Relaxed structures from a DFT study of Sb on Si's site at the extrinsic stacking fault on (111) in SiC (F-43m)

They can include metastable forms and reference structures, such as a clean host or a free molecule. Learned potentials proposed many of the starting structures, and made any amorphous part.

A guest at one site (C120SbSi119, charge +1), relaxed in r2SCAN:
240
Lattice="9.2414 -5.3355 0 0 10.671 0 0 0 25.1666" pbc="T T T"
C 4.622 -2.668 1.878
C 7.702 -2.668 1.878
C 0.001 0 1.878
C 3.081 0 1.878
C 6.161 0 1.877
C 1.541 2.667 1.878
C 4.621 2.668 1.878
C 7.702 2.668 1.878
C 0.001 5.336 1.878
C 3.081 5.336 1.877
C 6.162 5.335 1.878
C 1.541 8.004 1.878
Si 6.162 -3.557 2.501
Si 1.541 -0.889 2.501
Si 4.621 -0.889 2.5
Si 7.702 -0.889 2.5
Si 0.001 1.778 2.501
Si 3.081 1.778 2.501
Si 6.162 1.779 2.5
Si 1.541 4.446 2.5
Si 4.621 4.446 2.5
Si 7.702 4.446 2.501
Si 0.001 7.115 2.501
Si 3.081 7.114 2.5
C 6.162 -3.557 4.391
C 1.541 -0.889 4.391
C 4.621 -0.889 4.388
C 7.702 -0.89 4.388
C 0.001 1.778 4.391
C 3.08 1.778 4.391
C 6.162 1.779 4.388
C 1.541 4.446 4.388
C 4.622 4.447 4.388
C 7.702 4.446 4.391
C 0.001 7.115 4.391
C 3.08 7.114 4.388
Si 7.702 -4.447 5.012
Si 3.082 -1.779 5.01
Si 6.16 -1.778 5.009
Si 1.54 0.889 5.012
Si 4.622 0.89 5.009
Si 7.702 0.888 5.009
Si 0.001 3.558 5.01
Si 3.082 3.558 5.009
Si 6.161 3.557 5.01
Si 1.541 6.224 5.009
Si 4.62 6.225 5.009
Si 0.001 8.893 5.012
C 7.702 -4.446 6.907
C 3.081 -1.779 6.901
C 6.159 -1.777 6.899
C 1.541 0.889 6.907
C 4.624 0.891 6.899
C 7.702 0.886 6.899
C 0.001 3.557 6.901
C 3.084 3.558 6.899
C 6.161 3.557 6.901
C 1.54 6.222 6.899
C 4.619 6.227 6.899
C 0.001 8.893 6.907
Si 4.621 -2.667 7.522
Si 7.697 -2.663 7.516
Si 0.001 0 7.527
Si 3.087 0.002 7.516
Si 6.161 0 7.52
Si 1.545 2.672 7.516
Si 4.622 2.668 7.522
Si 7.7 2.662 7.516
Si 0.001 5.335 7.522
Si 3.081 5.336 7.52
Si 6.155 5.337 7.516
Si 1.542 7.997 7.516
C 4.622 -2.668 9.417
C 7.694 -2.659 9.406
C 0 0 9.445
C 3.093 0.003 9.406
C 6.161 0 9.412
C 1.549 2.677 9.406
C 4.62 2.667 9.417
C 7.698 2.656 9.406
C 0 5.337 9.417
C 3.081 5.336 9.412
C 6.15 5.338 9.406
C 1.544 7.992 9.406
Si 6.161 -3.557 10.041
Si 1.571 -0.907 10.002
Si 4.629 -0.891 10.043
Si 7.699 -0.881 10.043
Si 0.001 1.814 10.002
Si 3.081 1.779 10.041
Si 6.155 1.772 10.043
Si 4.613 4.444 10.043
Si 7.671 4.429 10.002
Si 1.543 4.455 10.043
Si 0 7.113 10.041
Si 3.087 7.108 10.043
C 6.167 -3.56 11.943
C 1.679 -0.969 11.893
C 4.644 -0.897 11.943
C 7.697 -0.866 11.943
C 3.075 1.775 11.943
C 6.143 1.763 11.943
C 0 1.938 11.893
C 4.598 4.439 11.943
C 7.563 4.367 11.893
C 1.546 4.47 11.943
C 0 7.121 11.943
C 3.099 7.098 11.943
Si 4.625 -2.67 12.576
Si 7.672 -2.62 12.578
Sb 0 0 12.58
Si 3.138 0.002 12.578
Si 6.161 0 12.577
Si 7.675 2.618 12.578
Si 1.571 2.716 12.578
Si 4.617 2.666 12.576
Si 0 5.34 12.576
Si 3.081 5.336 12.577
Si 6.105 5.337 12.578
Si 1.567 7.953 12.578
C 4.621 -2.668 14.462
C 7.702 -2.668 14.463
C 3.081 0 14.463
C 6.161 0 14.463
C 1.541 2.668 14.463
C 4.621 2.668 14.462
C 7.702 2.668 14.463
C 0 5.336 14.462
C 3.081 5.336 14.463
C 6.162 5.336 14.463
C 1.541 8.004 14.463
C 0 0 14.636
Si 7.669 -4.427 15.149
Si 3.084 -1.78 15.106
Si 6.157 -1.775 15.106
Si 1.573 0.908 15.149
Si 4.626 0.891 15.106
Si 7.701 0.884 15.106
Si 0 3.56 15.106
Si 3.085 3.561 15.106
Si 6.159 3.555 15.106
Si 1.542 6.22 15.106
Si 4.616 6.227 15.106
Si 0 8.855 15.149
C 7.692 -4.441 17.018
C 3.08 -1.778 16.994
C 6.161 -1.778 16.993
C 1.55 0.895 17.018
C 4.622 0.89 16.993
C 7.701 0.888 16.993
C 0 3.556 16.994
C 3.082 3.558 16.993
C 6.162 3.558 16.994
C 1.541 6.224 16.993
C 4.62 6.225 16.993
C 0 8.881 17.018
Si 4.621 -2.668 17.625
Si 7.699 -2.661 17.635
Si 0 0 17.635
Si 3.088 -0.001 17.635
Si 6.161 0 17.625
Si 1.543 2.675 17.635
Si 4.621 2.668 17.625
Si 7.697 2.662 17.635
Si 0 5.336 17.625
Si 3.081 5.336 17.625
Si 6.154 5.334 17.635
Si 1.546 7.998 17.635
C 4.622 -2.668 19.506
C 7.702 -2.665 19.511
C 0.001 0 19.511
C 3.084 -0.001 19.511
C 6.161 0 19.506
C 1.541 2.671 19.511
C 4.621 2.667 19.506
C 7.699 2.666 19.511
C 0 5.336 19.506
C 3.081 5.336 19.506
C 6.159 5.334 19.511
C 1.543 8.002 19.511
Si 6.161 -3.557 20.139
Si 1.542 -0.89 20.14
Si 4.623 -0.89 20.14
Si 7.702 -0.887 20.14
Si 0.001 1.78 20.14
Si 3.081 1.779 20.139
Si 6.16 1.778 20.14
Si 1.541 4.449 20.14
Si 4.619 4.445 20.14
Si 7.7 4.446 20.14
Si 0.001 7.114 20.139
Si 3.083 7.113 20.14
C 6.161 -3.557 22.021
C 1.541 -0.889 22.021
C 4.622 -0.89 22.021
C 7.702 -0.888 22.021
C 0.001 1.779 22.021
C 3.081 1.779 22.021
C 6.16 1.778 22.021
C 1.541 4.447 22.021
C 4.62 4.446 22.021
C 7.701 4.446 22.021
C 0.001 7.114 22.021
C 3.082 7.114 22.021
Si 7.702 -4.446 22.649
Si 3.082 -1.779 22.649
Si 6.162 -1.778 22.649
Si 1.541 0.889 22.649
Si 4.621 0.889 22.649
Si 7.701 0.89 22.649
Si 0.001 3.558 22.649
Si 3.08 3.557 22.649
Si 6.161 3.557 22.649
Si 1.541 6.225 22.649
Si 4.622 6.224 22.649
Si 0.001 8.893 22.649
C 7.702 -4.446 24.533
C 3.081 -1.779 24.533
C 6.162 -1.779 24.533
C 1.541 0.889 24.533
C 4.621 0.889 24.533
C 7.702 0.89 24.533
C 0.001 3.557 24.533
C 3.081 3.557 24.533
C 6.161 3.557 24.533
C 1.541 6.225 24.533
C 4.622 6.225 24.533
C 0.001 8.893 24.533
Si 4.622 -2.668 25.158
Si 7.702 -2.668 25.158
Si 0.001 0 25.158
Si 3.081 0 25.158
Si 6.161 0 25.158
Si 1.541 2.668 25.158
Si 4.621 2.668 25.158
Si 7.702 2.668 25.158
Si 0.001 5.336 25.158
Si 3.081 5.336 25.158
Si 6.162 5.335 25.158
Si 1.541 8.004 25.158

A guest at one site (C120SbSi119, charge +1), relaxed in r2SCAN:
240
Lattice="9.2414 -5.3355 0 0 10.671 0 0 0 25.1666" pbc="T T T"
Si 7.702 -2.668 -0.002
Si 0 0 -0.002
Si 3.081 0 -0.002
Si 1.541 2.668 -0.002
Si 4.621 2.667 -0.002
Si 1.541 8.004 -0.002
C 4.622 -2.668 1.881
C 7.702 -2.668 1.882
C 0 0 1.882
C 3.081 0 1.882
C 6.162 0 1.881
C 1.541 2.668 1.882
C 4.621 2.667 1.882
C 7.701 2.668 1.881
C 0.001 5.336 1.881
C 3.081 5.336 1.881
C 6.161 5.335 1.881
C 1.541 8.004 1.882
Si 6.162 -3.557 2.506
Si 1.541 -0.889 2.507
Si 4.622 -0.889 2.506
Si 7.702 -0.889 2.506
Si 0.001 1.778 2.507
Si 3.081 1.778 2.507
Si 6.161 1.778 2.506
Si 1.541 4.447 2.506
Si 4.621 4.446 2.506
Si 7.701 4.446 2.506
Si 0.001 7.114 2.506
Si 3.081 7.114 2.506
C 6.162 -3.557 4.393
C 1.541 -0.889 4.394
C 4.621 -0.889 4.393
C 7.702 -0.889 4.393
C 0.001 1.778 4.394
C 3.081 1.778 4.394
C 6.161 1.778 4.393
C 1.541 4.446 4.393
C 4.621 4.446 4.393
C 7.701 4.446 4.393
C 0.001 7.114 4.393
C 3.081 7.114 4.393
Si 7.702 -4.446 5.016
Si 3.081 -1.778 5.016
Si 6.162 -1.779 5.016
Si 1.541 0.889 5.017
Si 4.621 0.889 5.016
Si 7.702 0.889 5.014
Si 0.001 3.557 5.016
Si 3.081 3.557 5.016
Si 6.161 3.557 5.016
Si 1.541 6.225 5.016
Si 4.621 6.225 5.014
Si 0 8.893 5.016
C 7.701 -4.446 6.906
C 3.081 -1.779 6.906
C 6.162 -1.779 6.905
C 1.541 0.889 6.908
C 4.621 0.889 6.906
C 7.702 0.889 6.902
C 0 3.557 6.906
C 3.081 3.557 6.906
C 6.161 3.557 6.905
C 1.541 6.225 6.905
C 4.621 6.225 6.902
C 0 8.892 6.906
Si 4.622 -2.669 7.524
Si 7.702 -2.668 7.526
Si 0 0 7.526
Si 3.082 0 7.526
Si 6.163 0 7.524
Si 1.541 2.668 7.526
Si 4.621 2.668 7.526
Si 7.701 2.666 7.524
Si -0.001 5.337 7.524
Si 3.082 5.337 7.524
Si 6.16 5.336 7.524
Si 1.541 8.003 7.526
C 7.702 -2.668 9.418
C 3.083 -0.001 9.42
C 6.165 0 9.414
C 9.24 0.003 9.414
C 1.541 2.67 9.42
C 4.621 2.668 9.418
C 7.7 2.664 9.414
C 3.083 5.339 9.414
C 6.158 5.335 9.414
C 9.24 5.334 9.42
C 1.541 8.003 9.418
C 4.623 8 9.414
Si 9.24 -3.556 10.039
Si 4.63 -0.895 10.032
Si 7.704 -0.889 10.043
Si 3.082 1.779 10.039
Si 6.16 1.776 10.043
Si 4.619 4.446 10.043
Si 7.692 4.441 10.032
Si 1.541 4.457 10.032
Si -0.001 7.116 10.043
Si 3.082 7.116 10.043
Si 6.162 7.112 10.043
Si 1.541 9.78 10.039
C 1.541 -0.888 11.944
C 4.64 -0.9 11.925
C 7.707 -0.89 11.942
C 0.001 1.778 11.944
C 3.08 1.778 11.944
C 6.157 1.774 11.942
C 9.24 1.784 11.942
C 4.615 4.445 11.942
C 7.683 4.435 11.925
C 1.541 4.468 11.925
C 3.083 7.12 11.942
C 6.165 7.11 11.942
Si 3.108 -0.016 12.514
Si 1.541 2.699 12.514
Si 9.215 5.32 12.514
Si 7.701 -2.667 12.564
Si 6.17 -0.003 12.561
Si 9.24 0.009 12.561
Si 4.622 2.668 12.564
Si 7.694 2.662 12.561
Si 3.082 5.345 12.561
Si 6.153 5.332 12.561
Si 1.541 8.003 12.564
Si 4.628 7.998 12.561
C 3.22 -0.081 14.399
C 1.541 2.829 14.399
C 9.102 5.255 14.399
C 7.709 -2.672 14.46
C 6.185 -0.01 14.455
C 9.239 0.025 14.455
C 4.614 2.664 14.46
C 7.681 2.652 14.455
C 6.138 5.326 14.455
C 3.084 5.361 14.455
C 1.541 8.011 14.46
C 4.642 7.988 14.455
Si 6.168 -1.782 15.097
Si 9.216 -1.729 15.096
Sb 1.541 0.889 15.096
Si 4.677 0.887 15.096
Si 7.702 0.889 15.095
Si 9.211 3.51 15.096
Si 3.107 3.607 15.096
Si 6.155 3.553 15.097
Si 1.541 6.232 15.097
Si 4.621 6.225 15.095
Si 7.645 6.222 15.096
Si 3.111 8.845 15.096
C 3.083 -1.777 16.988
C 6.164 -1.78 16.988
C 4.621 0.886 16.988
C 7.702 0.889 16.988
C 0.003 3.558 16.988
C 3.078 3.558 16.988
C 6.159 3.556 16.988
C 9.24 3.559 16.988
C 1.541 6.228 16.988
C 4.621 6.225 16.988
C 7.702 6.222 16.988
C 1.541 0.889 17.161
Si 4.627 -2.671 17.624
Si 7.701 -2.668 17.623
Si 6.167 -0.004 17.624
Si 4.621 2.668 17.623
Si 7.696 2.665 17.624
Si 0.001 5.342 17.624
Si 3.08 5.342 17.624
Si 6.156 5.332 17.624
Si 1.541 8.003 17.623
Si 3.114 -0.019 17.67
Si 1.541 2.706 17.67
Si 9.208 5.316 17.67
C 4.623 -2.668 19.506
C 7.703 -2.669 19.504
C 3.091 -0.006 19.532
C 6.163 -0.002 19.506
C 1.541 2.679 19.533
C 4.62 2.667 19.504
C 7.7 2.668 19.506
C 0.001 5.337 19.506
C 3.08 5.337 19.506
C 6.16 5.334 19.506
C 9.232 5.33 19.532
C 1.541 8.005 19.504
Si 6.162 -3.559 20.139
Si 7.703 -0.889 20.139
Si 6.161 1.777 20.139
Si 4.619 4.446 20.139
Si -0.001 7.116 20.139
Si 3.082 7.116 20.139
Si 9.238 -3.555 20.151
Si 4.631 -0.895 20.152
Si 3.085 1.781 20.151
Si 7.692 4.441 20.152
Si 1.541 4.457 20.152
Si 1.541 9.777 20.151
C 6.162 -3.558 22.021
C 1.541 -0.89 22.027
C 4.625 -0.892 22.029
C 7.703 -0.89 22.021
C 0 1.779 22.027
C 3.082 1.779 22.027
C 6.161 1.778 22.021
C 4.62 4.446 22.021
C 7.698 4.444 22.029
C 1.541 4.451 22.029
C 0 7.115 22.021
C 3.081 7.115 22.021
Si 3.083 -1.779 22.655
Si 6.164 -1.78 22.655
Si 1.541 0.889 22.656
Si 4.623 0.888 22.655
Si 7.702 0.889 22.651
Si 0.001 3.559 22.655
Si 3.081 3.559 22.655
Si 6.158 3.555 22.655
Si 9.24 3.556 22.655
Si 1.541 6.228 22.655
Si 4.621 6.225 22.651
Si 7.7 6.224 22.655
C 7.701 -4.447 24.537
C 3.081 -1.779 24.537
C 6.163 -1.779 24.536
C 1.541 0.889 24.537
C 4.622 0.889 24.537
C 7.702 0.889 24.534
C 0.001 3.558 24.537
C 3.081 3.558 24.537
C 6.16 3.556 24.536
C 1.541 6.227 24.536
C 4.621 6.225 24.534
C 0 8.892 24.537
Si 4.622 -2.668 25.163
Si 6.162 0 25.163
Si 7.701 2.667 25.163
Si 0.001 5.336 25.163
Si 3.081 5.336 25.163
Si 6.161 5.335 25.163

A guest at one site (C120SbSi119, charge +1), relaxed in r2SCAN:
240
Lattice="9.2414 -5.3355 0 0 10.671 0 0 0 25.1666" pbc="T T T"
C 7.701 -2.668 1.876
C 0.001 0 1.873
C 3.08 -0.001 1.875
C 6.16 0 1.873
C 1.54 2.667 1.875
C 4.621 2.667 1.875
C 7.702 2.667 1.876
C -0.001 5.335 1.876
C 3.08 5.333 1.873
C 6.162 5.335 1.876
C 1.54 8.002 1.876
C 4.621 8.002 1.876
Si 6.161 -3.558 2.498
Si 1.54 -0.89 2.495
Si 4.621 -0.89 2.495
Si 7.699 -0.888 2.494
Si 0 1.778 2.495
Si 3.081 1.778 2.494
Si 6.161 1.778 2.495
Si 1.54 4.446 2.495
Si 4.621 4.446 2.495
Si 7.704 4.447 2.494
Si 0 7.113 2.498
Si 3.081 7.111 2.494
C 6.161 -3.558 4.391
C 1.542 -0.891 4.387
C 4.619 -0.891 4.387
C 7.695 -0.887 4.384
C 0 1.779 4.387
C 3.081 1.778 4.388
C 6.161 1.779 4.387
C 1.539 4.445 4.387
C 4.622 4.445 4.387
C 7.707 4.449 4.384
C 0 7.113 4.391
C 3.081 7.107 4.384
Si 7.703 -4.445 5.009
Si 6.159 -1.779 5.009
Si 9.233 -1.774 4.997
Si 1.54 0.888 5.003
Si 4.622 0.888 5.003
Si 7.7 0.89 5.009
Si 3.081 3.557 5.003
Si 6.169 3.561 4.997
Si 1.54 6.222 5.009
Si 4.621 6.222 5.009
Si 0.002 8.892 5.009
Si 3.081 8.882 4.997
C 7.705 -4.443 6.904
C 6.156 -1.778 6.904
C 9.223 -1.769 6.885
C 1.541 0.889 6.904
C 4.62 0.889 6.904
C 7.697 0.892 6.904
C 3.081 3.555 6.904
C 6.179 3.567 6.885
C 1.539 6.219 6.904
C 4.622 6.219 6.904
C 0.005 8.893 6.904
C 3.081 8.871 6.885
Si 7.693 -2.665 7.524
Si 3.081 -0.032 7.478
Si 6.162 -0.001 7.528
Si 9.235 0.005 7.524
Si 1.513 2.683 7.478
Si 4.648 2.683 7.478
Si 7.71 2.67 7.524
Si 3.081 5.335 7.528
Si 6.168 5.34 7.524
Si 1.539 7.994 7.524
Si 4.622 7.994 7.524
Si 0 10.67 7.528
C 7.678 -2.658 9.418
C 3.081 -0.162 9.363
C 0.007 0.003 9.424
C 6.154 0.003 9.424
C 9.221 0.015 9.418
C 1.401 2.748 9.363
C 4.76 2.748 9.363
C 7.725 2.677 9.418
C 3.081 5.327 9.424
C 6.181 5.35 9.418
C 1.537 7.977 9.418
C 4.624 7.977 9.418
Si 6.161 -3.558 10.057
Si 9.185 -3.555 10.06
Si 4.647 -0.94 10.06
Si 7.695 -0.886 10.06
Sb 3.081 1.778 10.059
Si 6.218 1.78 10.06
Si 7.708 4.449 10.06
Si 1.51 4.493 10.06
Si 4.651 4.493 10.06
Si 0 7.113 10.057
Si 3.081 7.106 10.06
Si 1.514 9.731 10.06
C 6.161 -3.558 11.951
C 1.543 -0.891 11.951
C 4.618 -0.891 11.951
C 7.699 -0.889 11.951
C 0 1.781 11.951
C 6.161 1.781 11.951
C 1.538 4.444 11.951
C 4.623 4.444 11.951
C 7.704 4.447 11.951
C 0 7.113 11.951
C 3.081 7.111 11.951
C 3.081 1.778 12.124
Si 7.696 -2.665 12.587
Si 3.081 -0.039 12.632
Si 6.161 -0.001 12.586
Si 9.236 0.002 12.587
Si 1.507 2.686 12.632
Si 4.654 2.686 12.632
Si 7.707 2.671 12.587
Si 3.081 5.335 12.586
Si 6.167 5.338 12.587
Si 1.541 7.996 12.587
Si 4.62 7.996 12.587
Si 0 10.67 12.586
C 7.7 -2.667 14.468
C 0.001 0 14.467
C 3.081 -0.012 14.494
C 6.16 0 14.467
C 9.24 0 14.468
C 1.531 2.673 14.494
C 4.63 2.673 14.494
C 7.702 2.669 14.468
C 3.081 5.333 14.467
C 6.163 5.335 14.468
C 1.541 8.001 14.468
C 4.62 8.001 14.468
Si 7.702 -4.445 15.106
Si 6.159 -1.78 15.106
Si 9.232 -1.774 15.119
Si 1.536 0.886 15.117
Si 4.625 0.886 15.117
Si 7.701 0.89 15.106
Si 3.08 3.561 15.117
Si 6.17 3.562 15.119
Si 1.539 6.223 15.106
Si 4.622 6.223 15.106
Si 0.002 8.891 15.106
Si 3.08 8.881 15.119
C 7.702 -4.446 16.993
C 6.16 -1.779 16.993
C 9.238 -1.777 17
C 1.54 0.888 16.999
C 4.621 0.888 16.999
C 7.701 0.89 16.993
C 3.08 3.557 16.999
C 6.165 3.559 17
C 1.54 6.223 16.993
C 4.621 6.223 16.993
C 0.001 8.892 16.993
C 3.08 8.888 17
Si 7.699 -2.668 17.625
Si 3.08 -0.002 17.626
Si 6.162 -0.001 17.625
Si 9.24 0.001 17.625
Si 1.539 2.668 17.626
Si 4.622 2.668 17.626
Si 7.703 2.667 17.625
Si 3.08 5.336 17.625
Si 6.162 5.337 17.625
Si 9.24 5.334 17.625
Si 1.539 8.001 17.625
Si 4.622 8.001 17.625
C 4.621 -2.669 19.506
C 7.7 -2.669 19.506
C 3.08 -0.001 19.506
C 6.161 -0.001 19.506
C 1.54 2.667 19.506
C 4.621 2.667 19.506
C 7.702 2.667 19.506
C 0 5.336 19.506
C 3.08 5.336 19.506
C 6.161 5.336 19.506
C 1.54 8.002 19.506
C -0.001 10.67 19.506
Si 6.161 -3.558 20.135
Si 4.621 -0.89 20.134
Si 7.701 -0.89 20.134
Si -0.001 1.778 20.134
Si 3.08 1.778 20.134
Si 6.161 1.778 20.134
Si 1.54 4.446 20.134
Si 4.621 4.446 20.134
Si 7.701 4.446 20.134
Si 0 7.113 20.135
Si 3.08 7.114 20.134
Si 1.54 9.781 20.134
C 6.161 -3.558 22.019
C 1.54 -0.89 22.018
C 4.621 -0.89 22.018
C 7.701 -0.89 22.018
C 0 1.778 22.018
C 3.08 1.778 22.017
C 6.161 1.778 22.018
C 1.54 4.446 22.018
C 4.621 4.446 22.018
C 7.701 4.446 22.018
C 0 7.113 22.019
C 3.08 7.113 22.018
Si 7.701 -4.447 22.643
Si 3.08 -1.779 22.643
Si 6.161 -1.779 22.643
Si 1.54 0.889 22.643
Si 4.621 0.889 22.643
Si 7.701 0.889 22.643
Si 0 3.556 22.643
Si 3.08 3.556 22.643
Si 6.161 3.556 22.643
Si 1.54 6.224 22.643
Si 4.621 6.224 22.643
Si 0 8.892 22.643
C 7.701 -4.447 24.53
C 3.08 -1.779 24.53
C 6.161 -1.779 24.53
C 1.541 0.889 24.529
C 4.62 0.889 24.529
C 7.701 0.889 24.53
C 0 3.556 24.53
C 3.08 3.556 24.529
C 6.161 3.556 24.53
C 1.54 6.224 24.53
C 4.621 6.224 24.53
C 0 8.892 24.53
Si 4.621 -2.669 25.153
Si 7.701 -2.668 25.153
Si 0.001 0 25.152
Si 3.08 -0.001 25.152
Si 6.16 0 25.152
Si 1.54 2.667 25.152
Si 4.621 2.667 25.152
Si 7.701 2.667 25.153
Si 0 5.335 25.153
Si 3.08 5.334 25.152
Si 6.161 5.335 25.153
Si 1.54 8.002 25.153

A guest at one site (C120SbSi119, charge +1), relaxed in r2SCAN:
240
Lattice="9.2414 -5.3355 0 0 10.671 0 0 0 25.1666" pbc="T T T"
Si 4.624 -2.67 0.004
Si 7.701 -2.666 0.004
Si 0 0 0.004
Si 3.082 -0.001 0.004
Si 6.161 0 0
Si 1.54 2.669 0.004
Si 4.618 2.666 0.004
Si 7.7 2.667 0.004
Si 0 5.339 0.004
Si 3.08 5.335 0
Si 6.159 5.334 0.004
Si 1.542 8.002 0.004
C 4.622 -2.669 1.885
C 7.701 -2.667 1.885
C 0 0 1.885
C 3.081 0 1.885
C 6.161 0 1.883
C 1.54 2.668 1.885
C 4.619 2.667 1.885
C 7.701 2.667 1.885
C 0 5.337 1.885
C 3.08 5.335 1.883
C 6.16 5.335 1.885
C 1.541 8.003 1.885
Si 6.161 -3.558 2.513
Si 1.54 -0.89 2.513
Si 4.621 -0.89 2.512
Si 7.701 -0.889 2.512
Si 0 1.779 2.513
Si 3.08 1.778 2.513
Si 6.16 1.778 2.512
Si 1.54 4.447 2.512
Si 4.62 4.446 2.512
Si 7.701 4.446 2.513
Si 0 7.115 2.513
Si 3.081 7.113 2.512
C 6.161 -3.557 4.397
C 1.54 -0.889 4.397
C 4.621 -0.89 4.396
C 7.701 -0.889 4.396
C 0 1.778 4.397
C 3.08 1.778 4.397
C 6.16 1.778 4.396
C 1.54 4.447 4.396
C 4.62 4.446 4.396
C 7.701 4.446 4.397
C 0 7.115 4.397
C 3.081 7.114 4.396
Si 7.701 -4.446 5.022
Si 3.081 -1.779 5.022
Si 6.161 -1.779 5.022
Si 1.54 0.889 5.022
Si 4.62 0.889 5.022
Si 7.701 0.89 5.022
Si 0 3.557 5.022
Si 3.08 3.557 5.022
Si 6.161 3.557 5.022
Si 1.54 6.225 5.022
Si 4.621 6.224 5.022
Si 0 8.893 5.022
C 7.701 -4.446 6.91
C 3.08 -1.779 6.909
C 6.161 -1.779 6.908
C 1.54 0.889 6.91
C 4.62 0.889 6.908
C 7.701 0.89 6.908
C 0 3.557 6.909
C 3.08 3.557 6.908
C 6.161 3.557 6.909
C 1.54 6.225 6.908
C 4.621 6.224 6.908
C 0 8.893 6.91
Si 4.621 -2.668 7.53
Si 7.701 -2.668 7.531
Si 0 0 7.532
Si 3.08 0 7.531
Si 6.161 0 7.53
Si 1.54 2.668 7.531
Si 4.62 2.667 7.53
Si 7.701 2.668 7.531
Si 0 5.336 7.53
Si 3.08 5.335 7.53
Si 6.161 5.335 7.532
Si 1.54 8.004 7.531
C 4.621 -2.668 9.418
C 7.702 -2.668 9.421
C 0 0 9.422
C 3.08 0 9.421
C 6.161 0 9.418
C 1.54 2.668 9.421
C 4.62 2.667 9.418
C 7.701 2.668 9.421
C 0 5.336 9.418
C 3.08 5.336 9.418
C 6.161 5.335 9.421
C 1.54 8.004 9.421
Si 6.16 -3.557 10.045
Si 1.54 -0.889 10.047
Si 4.622 -0.89 10.043
Si 7.701 -0.888 10.043
Si 0 1.778 10.047
Si 3.081 1.779 10.045
Si 6.159 1.778 10.043
Si 1.54 4.448 10.043
Si 4.619 4.445 10.043
Si 7.702 4.447 10.047
Si 0 7.114 10.045
Si 3.082 7.114 10.043
C 6.161 -3.557 11.941
C 1.54 -0.889 11.947
C 4.623 -0.891 11.939
C 7.701 -0.886 11.939
C 0 1.778 11.947
C 3.08 1.779 11.941
C 6.157 1.777 11.939
C 1.54 4.45 11.939
C 4.618 4.444 11.939
C 7.701 4.446 11.947
C 0 7.114 11.941
C 3.084 7.113 11.939
Si 4.621 -2.668 12.56
Si 7.699 -2.661 12.553
Si 0 0 12.564
Si 3.087 -0.002 12.553
Si 6.161 0 12.558
Si 1.542 2.674 12.553
Si 4.62 2.667 12.56
Si 7.696 2.663 12.553
Si 0 5.336 12.56
Si 3.08 5.336 12.558
Si 6.154 5.334 12.553
Si 1.545 7.999 12.553
C 7.697 -2.656 14.443
C 3.092 -0.003 14.443
C 6.161 0 14.449
C 1.544 2.679 14.443
C 7.693 2.659 14.443
C 3.08 5.335 14.449
C 6.149 5.333 14.443
C 1.548 7.994 14.443
C 4.62 -2.667 14.454
C 0 0 14.482
C 4.621 2.668 14.454
C 0 5.334 14.454
Si 7.67 -4.429 15.039
Si 1.571 0.907 15.039
Si 0 8.857 15.039
Si 3.081 -1.779 15.078
Si 6.155 -1.773 15.08
Si 4.629 0.891 15.08
Si 7.699 0.881 15.08
Si 0 3.558 15.078
Si 3.086 3.563 15.08
Si 6.16 3.557 15.078
Si 1.542 6.216 15.08
Si 4.612 6.227 15.08
C 7.563 -4.367 16.931
C 1.678 0.969 16.931
C 0 8.733 16.931
C 3.075 -1.775 16.981
C 6.143 -1.763 16.98
C 4.643 0.896 16.98
C 7.696 0.865 16.98
C 0 3.55 16.981
C 3.098 3.573 16.98
C 6.166 3.56 16.981
C 1.545 6.201 16.98
C 4.598 6.232 16.98
Si 4.617 -2.666 17.613
Si 7.675 -2.618 17.616
Sb 0 0 17.62
Si 3.137 -0.002 17.616
Si 6.161 0 17.615
Si 7.671 2.62 17.616
Si 1.567 2.718 17.616
Si 4.624 2.67 17.613
Si 0 5.331 17.613
Si 3.08 5.335 17.615
Si 6.104 5.333 17.616
Si 1.57 7.955 17.616
C 4.621 -2.668 19.5
C 7.701 -2.668 19.502
C 3.08 -0.001 19.502
C 6.161 0 19.502
C 1.54 2.668 19.502
C 4.62 2.667 19.5
C 7.7 2.668 19.502
C 0 5.335 19.5
C 3.08 5.335 19.502
C 6.161 5.335 19.502
C 1.541 8.003 19.502
C 0 0 19.679
Si 6.158 -3.556 20.139
Si 4.626 -0.892 20.14
Si 7.701 -0.884 20.14
Si 3.083 1.78 20.139
Si 6.156 1.775 20.14
Si 4.616 4.443 20.14
Si 1.54 4.452 20.14
Si 0 7.111 20.139
Si 3.085 7.111 20.14
Si 1.573 -0.909 20.184
Si 0 1.817 20.184
Si 7.668 4.427 20.184
C 6.161 -3.558 22.02
C 1.55 -0.896 22.048
C 4.622 -0.891 22.021
C 7.702 -0.888 22.022
C 0 1.79 22.048
C 3.08 1.778 22.02
C 6.159 1.778 22.022
C 1.539 4.448 22.022
C 4.62 4.444 22.022
C 7.691 4.44 22.048
C 0 7.114 22.02
C 3.082 7.114 22.021
Si 7.697 -4.444 22.665
Si 3.09 -1.784 22.668
Si 6.162 -1.779 22.655
Si 1.544 0.891 22.665
Si 4.62 0.887 22.654
Si 7.7 0.89 22.654
Si 0 3.567 22.668
Si 3.079 3.557 22.654
Si 6.151 3.551 22.668
Si 1.541 6.226 22.655
Si 4.621 6.223 22.654
Si 0 8.887 22.665
C 7.7 -4.446 24.542
C 3.084 -1.781 24.544
C 6.162 -1.779 24.536
C 1.541 0.89 24.542
C 4.62 0.888 24.536
C 7.701 0.89 24.536
C 0 3.561 24.544
C 3.079 3.556 24.536
C 6.157 3.554 24.544
C 1.54 6.225 24.536
C 4.621 6.224 24.536
C 0 8.891 24.542
